Relaxed point defects in NaLi3B4C4 (P-3m1)

Each is one defect in a periodic cell, named by the atoms that it adds and removes. Nearby atoms may have rearranged, and its site needn't be the most stable one. Unless it was free, the lattice is the bulk crystal's, which may come from another functional.

One interstitial H atom (B48C48HLi36Na12, charge +1), loosely relaxed in r2SCAN:
145
Lattice="8.2695 4.7744 0 0 9.5487 0 0 0 14.6614" pbc="T T T"
C 1.38 0.796 2.109
B 0.002 1.591 2.108
C 0 3.185 2.102
C 2.756 3.183 2.087
B 1.383 3.981 2.084
B 4.139 3.977 2.08
C 1.379 5.573 2.081
C 4.132 5.569 2.078
C 6.889 5.569 2.1
B 0.005 6.367 2.081
B 2.761 6.367 2.079
B 5.514 6.362 2.084
C 2.758 7.959 2.082
C 5.515 7.956 2.088
B 1.384 8.751 2.087
B 4.141 8.751 2.082
B 6.896 8.754 2.085
C 4.136 10.344 2.082
C 6.894 10.346 2.078
B 2.763 11.138 2.087
B 5.518 11.137 2.079
C 5.511 12.729 2.08
C 8.268 12.734 2.087
B 6.891 13.524 2.084
Li 1.421 2.414 3.783
Li 0 4.788 3.801
Li 2.756 4.784 3.809
Li 5.501 4.768 3.802
Li 1.384 7.156 3.811
Li 4.126 7.156 3.812
Li 6.851 7.185 3.782
Li 2.771 9.54 3.798
Li 5.513 9.558 3.813
Li 4.143 11.933 3.81
Li 6.882 11.932 3.809
Li 8.268 14.274 3.781
B 2.748 3.184 5.573
B 5.497 3.181 5.576
C 1.368 3.986 5.564
C 4.121 3.974 5.585
C 6.876 3.98 5.565
B 6.836 5.545 5.561
B 1.369 5.581 5.576
B 4.118 5.567 5.577
C 2.751 6.367 5.579
C 5.501 6.359 5.569
B 2.756 7.955 5.575
B 5.505 7.959 5.571
B 8.261 8.014 5.56
C 4.136 8.75 5.578
C 1.38 8.752 5.568
C 6.888 8.763 5.569
B 1.42 10.318 5.558
B 4.134 10.342 5.575
B 6.883 10.355 5.576
C 2.756 11.135 5.568
C 5.508 11.141 5.579
C 8.264 11.151 5.583
B 8.261 12.734 5.572
C 8.263 6.367 5.66
H 0.023 1.588 6.786
Li 2.767 4.791 7.347
Li 1.39 7.145 7.345
Li 4.12 7.16 7.345
Li 5.508 9.562 7.344
Li 4.157 11.934 7.345
Li 6.883 11.92 7.346
Li 1.497 2.454 7.421
Li 0.002 4.786 7.351
Li 5.503 4.767 7.351
Li 6.79 7.219 7.404
Li 0.001 9.42 7.417
Li 2.77 9.541 7.352
B 0.007 1.589 9.064
C 0.006 3.184 9.062
C 2.762 3.182 9.079
B 1.387 3.983 9.086
B 4.142 3.975 9.088
C 1.384 5.572 9.082
C 4.138 5.567 9.084
C 6.894 5.567 9.063
B 0.01 6.366 9.087
B 2.765 6.365 9.09
B 5.516 6.36 9.084
C 0.005 7.957 9.078
C 2.765 7.957 9.082
C 5.519 7.956 9.074
B 1.392 8.748 9.085
B 4.146 8.75 9.086
B 6.9 8.756 9.084
C 1.386 10.343 9.059
C 4.143 10.342 9.083
C 6.899 10.345 9.084
B 2.771 11.134 9.086
B 5.523 11.136 9.09
C 5.516 12.728 9.083
B 6.893 13.521 9.086
Li 1.378 2.387 10.843
Li 0 4.777 10.847
Li 2.756 4.773 10.846
Li 5.51 4.772 10.847
Li 8.269 4.774 10.843
Li 1.379 7.163 10.846
Li 4.136 7.159 10.846
Li 6.892 7.16 10.842
Li 2.761 9.546 10.847
Li 5.516 9.548 10.846
Li 4.134 11.934 10.846
Li 6.892 11.936 10.846
B 1.373 0.796 12.569
C -0.001 1.59 12.568
B 2.751 3.182 12.569
B 5.507 3.182 12.569
C 1.378 3.977 12.57
C 4.134 3.977 12.569
C 6.89 3.977 12.569
B 1.373 5.57 12.569
B 4.129 5.57 12.568
B 6.886 5.57 12.569
C -0.001 6.365 12.569
C 2.755 6.365 12.569
C 5.512 6.364 12.569
B 2.752 7.957 12.569
B 5.509 7.957 12.568
B 8.265 7.957 12.569
C 1.378 8.752 12.569
C 4.134 8.752 12.569
C 6.891 8.752 12.569
B 4.13 10.344 12.569
B 6.887 10.345 12.569
C 2.756 11.138 12.57
C 5.513 11.139 12.569
B 8.264 12.733 12.569
Na 4.133 2.386 14.644
Na 0 4.774 14.645
Na 2.755 4.774 14.644
Na 5.511 4.774 14.645
Na 1.378 7.163 14.644
Na 4.134 7.161 14.644
Na 2.757 9.548 14.645
Na 5.514 9.548 14.644
Na 6.891 11.936 14.644
Na 1.375 2.385 14.654
Na 8.268 4.777 14.654
Na 6.892 7.159 14.652

One interstitial H atom (B48C48HLi36Na12, atomic moments summing to 0.5 μB), loosely relaxed in r2SCAN:
145
Lattice="8.2695 4.7744 0 0 9.5487 0 0 0 14.6614" pbc="T T T"
Na 0.002 0.006 -0.001
Na 1.378 2.39 -0.001
B 0.008 1.593 2.099
C 2.759 3.187 2.087
B 1.383 3.979 2.086
B 4.143 3.979 2.078
B 6.893 3.981 2.085
C 1.381 5.571 2.076
C 4.133 5.571 2.078
C 6.894 5.575 2.098
B 0.009 6.368 2.078
B 2.76 6.369 2.079
B 5.516 6.363 2.086
C 2.761 7.962 2.082
C 5.517 7.957 2.084
C 8.268 7.96 2.098
B 1.385 8.75 2.088
B 4.144 8.754 2.08
B 6.895 8.758 2.087
C 1.382 10.344 2.098
C 4.135 10.345 2.081
C 6.895 10.351 2.08
B 2.763 11.141 2.088
B 5.518 11.139 2.079
C 5.515 12.731 2.075
C 8.268 12.736 2.086
Li 1.411 2.393 3.792
Li 2.745 4.776 3.822
Li 5.498 4.754 3.815
Li 1.374 7.142 3.828
Li 4.123 7.153 3.829
Li 6.845 7.174 3.798
Li 0 9.493 3.802
Li 2.757 9.538 3.819
Li 5.504 9.542 3.829
Li 8.268 9.555 3.815
Li 4.143 11.926 3.827
Li 6.878 11.926 3.827
B 2.74 3.167 5.573
C 1.358 3.966 5.564
C 4.113 3.957 5.581
B 6.826 5.526 5.569
B 1.359 5.558 5.575
B 4.107 5.55 5.574
C 2.739 6.349 5.578
C 5.49 6.342 5.567
B 2.743 7.938 5.575
B 5.49 7.94 5.575
B 8.249 7.994 5.565
C 1.367 8.733 5.57
C 4.123 8.734 5.576
C 6.876 8.743 5.571
B 1.403 10.301 5.562
B 4.121 10.327 5.574
B 6.873 10.335 5.576
C 2.744 11.118 5.567
C 5.498 11.123 5.578
C 8.255 11.128 5.579
B 5.489 12.711 5.574
B 8.25 12.712 5.575
C 6.867 13.51 5.563
C 8.25 6.349 5.67
H 0.002 1.601 6.804
Li 0.004 4.789 7.342
Li 2.76 4.788 7.338
Li 5.501 4.758 7.341
Li 1.382 7.137 7.329
Li 4.121 7.164 7.332
Li 2.765 9.544 7.336
Li 5.502 9.553 7.331
Li 4.16 11.936 7.332
Li 6.885 11.924 7.333
Li 1.488 2.441 7.418
Li 6.784 7.226 7.401
Li 0.011 9.427 7.398
B 0.017 1.602 9.052
C 0.012 3.198 9.066
C 2.771 3.195 9.079
C 5.525 3.193 9.085
B 1.393 3.994 9.083
B 4.15 3.988 9.085
B 6.902 3.987 9.081
C 1.391 5.583 9.085
C 4.146 5.58 9.084
C 6.902 5.58 9.064
B 0.016 6.378 9.084
B 2.771 6.376 9.087
B 5.524 6.372 9.082
C 0.012 7.967 9.079
C 2.772 7.967 9.082
C 5.525 7.968 9.08
B 1.399 8.76 9.08
B 4.152 8.762 9.084
B 6.907 8.769 9.082
C 1.396 10.352 9.066
C 4.15 10.354 9.083
C 6.904 10.359 9.083
B 2.777 11.147 9.082
B 5.529 11.15 9.087
Li 0.006 0.014 10.826
Li 1.378 2.392 10.825
Li 4.14 2.396 10.833
Li 0.007 4.789 10.833
Li 2.763 4.78 10.832
Li 5.515 4.778 10.832
Li 1.383 7.171 10.832
Li 4.142 7.169 10.833
Li 6.904 7.167 10.825
Li 2.768 9.554 10.833
Li 5.521 9.553 10.833
Li 6.902 11.946 10.832
B 1.375 0.798 12.572
C 0.002 1.595 12.572
C 2.757 1.593 12.572
B 2.755 3.186 12.572
B 5.509 3.184 12.572
C 1.381 3.979 12.572
C 4.137 3.982 12.573
C 6.891 3.981 12.572
B 1.375 5.573 12.572
B 4.131 5.575 12.572
B 6.89 5.573 12.571
C 0.003 6.37 12.574
C 2.756 6.368 12.571
C 5.516 6.366 12.572
B 2.756 7.961 12.572
B 5.511 7.959 12.572
B 8.267 7.962 12.572
C 1.381 8.754 12.572
C 4.138 8.756 12.574
C 6.892 8.754 12.572
B 4.132 10.349 12.572
B 6.892 10.348 12.572
C 5.516 11.14 12.572
B 8.266 12.738 12.572
Na 4.135 2.389 14.65
Na 2.758 4.776 14.649
Na 4.137 7.163 14.65
Na 6.893 11.939 14.65
Na 0.001 4.777 14.652
Na 5.515 4.778 14.651
Na 1.38 7.166 14.651
Na 6.896 7.163 14.66
Na 2.759 9.55 14.651
Na 5.516 9.551 14.65
